Relaxed crystal structures

Bi3Se2S2 (C2/m), relaxed in r2SCAN:
{"group": "C2/m", "cell": {"a": 15.548, "b": 4.391, "c": 6.992, "beta": 117.89}, "sites": [["Bi", "2a", 0, 0, 0], ["Bi", "4i", 0.2683, 0, 0.2842], ["Se", "4i", 0.3714, 0, 0.0113], ["S", "4i", 0.1358, 0, 0.4518]]}

Ni3Sn2S2 (R-3m), relaxed in r2SCAN:
{"group": "R-3m", "cell": {"a": 5.513, "c": 13.047}, "sites": [["Ni", "9d", 0.5, 0, 0.5], ["Sn", "3a", 0, 0, 0], ["Sn", "3b", 0, 0, 0.5], ["S", "6c", 0, 0, 0.2796]]}

Bi3Te2S2 (C2/m), relaxed in r2SCAN:
{"group": "C2/m", "cell": {"a": 15.524, "b": 4.476, "c": 7.171, "beta": 108.91}, "sites": [["Bi", "2a", 0, 0, 0], ["Bi", "4i", 0.2576, 0, 0.2369], ["Te", "4i", 0.3821, 0, 0.7076], ["S", "4i", 0.1483, 0, 0.851]]}

Pd3Tl2S2 (R-3m), relaxed in r2SCAN:
{"group": "R-3m", "cell": {"a": 5.901, "c": 14.177}, "sites": [["Pd", "9d", 0.5, 0, 0.5], ["Tl", "3a", 0, 0, 0], ["Tl", "3b", 0, 0, 0.5], ["S", "6c", 0, 0, 0.2803]]}

Rh3In2S2 (R-3m), relaxed in r2SCAN:
{"group": "R-3m", "cell": {"a": 5.637, "c": 13.621}, "sites": [["Rh", "9d", 0.5, 0, 0.5], ["In", "3a", 0, 0, 0], ["In", "3b", 0, 0, 0.5], ["S", "6c", 0, 0, 0.2852]]}

Rh3Pb2S2 (R-3m), relaxed in r2SCAN:
{"group": "R-3m", "cell": {"a": 5.755, "c": 13.993}, "sites": [["Rh", "9d", 0.5, 0, 0.5], ["Pb", "3a", 0, 0, 0], ["Pb", "3b", 0, 0, 0.5], ["S", "6c", 0, 0, 0.2824]]}

Rh3Tl2S2 (R-3m), relaxed in r2SCAN:
{"group": "R-3m", "cell": {"a": 5.695, "c": 14.107}, "sites": [["Rh", "9d", 0.5, 0, 0.5], ["Tl", "3a", 0, 0, 0], ["Tl", "3b", 0, 0, 0.5], ["S", "6c", 0, 0, 0.2805]]}

Ni3Hg2S2 (R-3m), relaxed in r2SCAN:
{"group": "R-3m", "cell": {"a": 5.379, "c": 13.992}, "sites": [["Ni", "9d", 0.5, 0, 0.5], ["Hg", "3a", 0, 0, 0], ["Hg", "3b", 0, 0, 0.5], ["S", "6c", 0, 0, 0.2719]]}
